Relaxed structures: R3m MoS2(0001) on P42/mnm TiO2(101)

6 cells of MoS2(0001) on 2 of TiO2(101), with [10-10] along [10-1]; the film is strained by −0.8% and −3.8% in the plane and +1.6% along its normal. The learned potential PET-MAD placed the film on the substrate, for up to three pairs of terminations. DFT then relaxed up to 6 Å on each side of the interface, with the rest of the substrate held and the rest of the film rigid, and the same atoms of each slab alone.

The interface (24 Mo, 64 O, 48 S and 32 Ti atoms), relaxed in r2SCAN+rVV10:
168
Lattice="0 5.4581 0 -9.175 0 0 0 0 57.6" pbc="T T F"
O -8.214 1.795 7.225
O -3.626 1.795 7.225
O -7.845 4.523 7.226
O -3.257 4.523 7.226
Ti -8.947 0.342 8.03
Ti -4.359 0.342 8.03
Ti -7.109 3.07 8.03
Ti -2.522 3.07 8.03
O -5.978 1.435 8.67
O -1.391 1.435 8.67
O -5.492 4.165 8.671
O -0.904 4.165 8.671
O -8.252 0.213 9.703
O -3.664 0.213 9.703
O -7.805 2.943 9.703
O -3.218 2.943 9.703
Ti -6.774 1.361 10.383
Ti -2.187 1.361 10.383
Ti -4.694 4.089 10.38
Ti -0.107 4.089 10.38
O -5.501 2.569 11.171
O -0.913 2.569 11.171
O -5.969 5.298 11.172
O -1.381 5.298 11.172
O -7.771 1.347 12.14
O -3.183 1.347 12.14
O -8.284 4.076 12.142
O -3.697 4.076 12.142
Ti -4.588 2.554 12.908
Ti 0 2.554 12.908
Ti -6.881 5.283 12.908
Ti -2.294 5.283 12.908
O -5.485 0.998 13.665
O -0.898 0.998 13.665
O -5.983 3.727 13.665
O -1.396 3.727 13.665
O -8.277 2.507 14.638
O -3.689 2.507 14.638
O -7.779 5.237 14.638
O -3.192 5.237 14.638
Ti -4.588 0.952 15.394
Ti 0 0.952 15.394
Ti -6.881 3.681 15.394
Ti -2.294 3.681 15.394
O -5.983 2.125 16.15
O -1.396 2.125 16.15
O -5.485 4.854 16.15
O -0.898 4.854 16.15
O -8.277 0.905 17.123
O -3.689 0.905 17.123
O -7.779 3.634 17.123
O -3.192 3.634 17.123
Ti -6.881 2.078 17.88
Ti -2.294 2.078 17.88
Ti -4.588 4.807 17.88
Ti 0 4.807 17.88
O -5.983 0.522 18.636
O -1.396 0.522 18.636
O -5.485 3.251 18.636
O -0.898 3.251 18.636
O -7.779 2.032 19.609
O -3.192 2.032 19.609
O -8.277 4.761 19.609
O -3.689 4.761 19.609
Ti -6.881 0.476 20.365
Ti -2.294 0.476 20.365
Ti -4.588 3.205 20.365
Ti 0 3.205 20.365
O -5.473 1.664 21.129
O -0.889 1.668 21.128
O -5.995 4.394 21.129
O -1.404 4.397 21.129
O -7.786 0.452 22.096
O -3.195 0.453 22.099
O -8.274 3.182 22.1
O -3.683 3.181 22.096
Ti -9.092 1.655 22.885
Ti -4.501 1.657 22.879
Ti -6.969 4.385 22.88
Ti -2.375 4.386 22.884
O -5.488 0.05 23.557
O -0.899 0.049 23.572
O -5.979 2.779 23.559
O -1.394 2.778 23.571
O -8.274 1.611 24.585
O -3.691 1.604 24.596
O -7.778 4.333 24.597
O -3.195 4.338 24.584
Ti -6.683 2.64 25.245
Ti -4.784 5.368 25.242
Ti -2.112 2.643 25.252
Ti -0.182 5.373 25.255
O -5.926 1.197 26
O -1.299 1.239 26.02
O -5.54 3.925 26.001
O -0.995 3.967 26.018
S -0.404 2.647 28.639
S -6.545 2.652 28.624
S -3.455 2.652 28.6
S -8.068 5.381 28.599
S -4.978 5.381 28.627
S -1.945 5.376 28.637
Mo -8.058 1.728 30.206
Mo -4.996 1.736 30.184
Mo -1.938 1.729 30.203
Mo -6.528 4.465 30.183
Mo -3.465 4.457 30.207
Mo -0.41 4.459 30.202
S -3.473 2.645 31.774
S -0.409 2.649 31.784
S -6.522 2.657 31.767
S -8.05 5.375 31.774
S -5.002 5.386 31.768
S -1.938 5.378 31.784
S -6.53 0.875 34.903
S -3.471 0.875 34.903
S -0.413 0.875 34.903
S -8.059 3.604 34.903
S -5 3.604 34.903
S -1.942 3.604 34.903
Mo -6.53 2.685 36.48
Mo -3.471 2.685 36.48
Mo -0.413 2.685 36.48
Mo -8.059 5.414 36.48
Mo -5.001 5.414 36.48
Mo -1.942 5.414 36.48
S -6.529 0.875 38.057
S -3.471 0.875 38.057
S -0.413 0.875 38.057
S -8.059 3.604 38.057
S -5 3.604 38.057
S -1.942 3.604 38.057
S -8.059 1.785 41.202
S -5 1.785 41.202
S -1.942 1.785 41.202
S -6.53 4.514 41.202
S -3.471 4.514 41.202
S -0.413 4.514 41.202
Mo -6.53 0.866 42.779
Mo -3.471 0.866 42.779
Mo -0.413 0.866 42.779
Mo -8.059 3.595 42.779
Mo -5.001 3.595 42.779
Mo -1.942 3.595 42.779
S -8.059 1.784 44.356
S -5 1.784 44.356
S -1.942 1.784 44.356
S -6.529 4.514 44.356
S -3.471 4.514 44.356
S -0.413 4.514 44.356
S -8.064 0.005 47.388
S -5.005 0.005 47.388
S -1.947 0.005 47.388
S -6.535 2.734 47.388
S -3.476 2.734 47.388
S -0.418 2.734 47.388
Mo -8.065 1.813 48.963
Mo -5.006 1.813 48.963
Mo -1.948 1.813 48.963
Mo -6.535 4.542 48.963
Mo -3.477 4.542 48.963
Mo -0.419 4.542 48.963
S -8.064 0.003 50.539
S -5.005 0.003 50.539
S -1.947 0.003 50.539
S -6.535 2.732 50.539
S -3.476 2.732 50.539
S -0.418 2.732 50.539

The strained slab of R3m MoS2(0001) alone (24 Mo and 48 S atoms), relaxed in r2SCAN+rVV10:
72
Lattice="0 5.4581 0 -9.175 0 0 0 0 35.84" pbc="T T F"
S -6.527 2.677 7.01
S -3.468 2.679 7.01
S -0.409 2.678 7.01
S -8.057 5.408 7.01
S -4.997 5.408 7.01
S -1.939 5.407 7.011
Mo -8.057 1.759 8.586
Mo -4.998 1.76 8.586
Mo -1.94 1.76 8.586
Mo -6.528 4.489 8.585
Mo -3.469 4.489 8.585
Mo -0.411 4.488 8.586
S -6.528 2.68 10.161
S -3.469 2.681 10.161
S -0.41 2.68 10.161
S -8.056 5.409 10.161
S -4.998 5.409 10.16
S -1.94 5.409 10.16
S -6.527 0.893 13.194
S -3.469 0.893 13.194
S -0.41 0.893 13.194
S -8.056 3.623 13.194
S -4.998 3.623 13.194
S -1.94 3.623 13.194
Mo -6.527 2.703 14.771
Mo -3.469 2.703 14.771
Mo -0.411 2.703 14.771
Mo -8.056 5.432 14.771
Mo -4.998 5.432 14.771
Mo -1.94 5.432 14.771
S -6.527 0.893 16.348
S -3.469 0.893 16.348
S -0.41 0.893 16.348
S -8.056 3.622 16.348
S -4.998 3.622 16.348
S -1.939 3.622 16.348
S -8.056 1.803 19.493
S -4.998 1.803 19.493
S -1.94 1.803 19.493
S -6.527 4.532 19.493
S -3.469 4.532 19.493
S -0.41 4.532 19.493
Mo -6.527 0.884 21.07
Mo -3.469 0.884 21.07
Mo -0.411 0.884 21.07
Mo -8.056 3.613 21.07
Mo -4.998 3.613 21.07
Mo -1.94 3.613 21.07
S -8.056 1.803 22.646
S -4.998 1.803 22.646
S -1.939 1.803 22.646
S -6.527 4.532 22.646
S -3.469 4.532 22.646
S -0.41 4.532 22.646
S -8.061 0.023 25.678
S -5.003 0.023 25.678
S -1.945 0.023 25.678
S -6.532 2.752 25.678
S -3.474 2.752 25.678
S -0.415 2.752 25.678
Mo -8.062 1.831 27.254
Mo -5.004 1.831 27.254
Mo -1.946 1.831 27.254
Mo -6.533 4.56 27.254
Mo -3.475 4.56 27.254
Mo -0.416 4.56 27.254
S -8.061 0.021 28.83
S -5.003 0.021 28.83
S -1.945 0.021 28.83
S -6.532 2.75 28.83
S -3.474 2.75 28.83
S -0.415 2.75 28.83
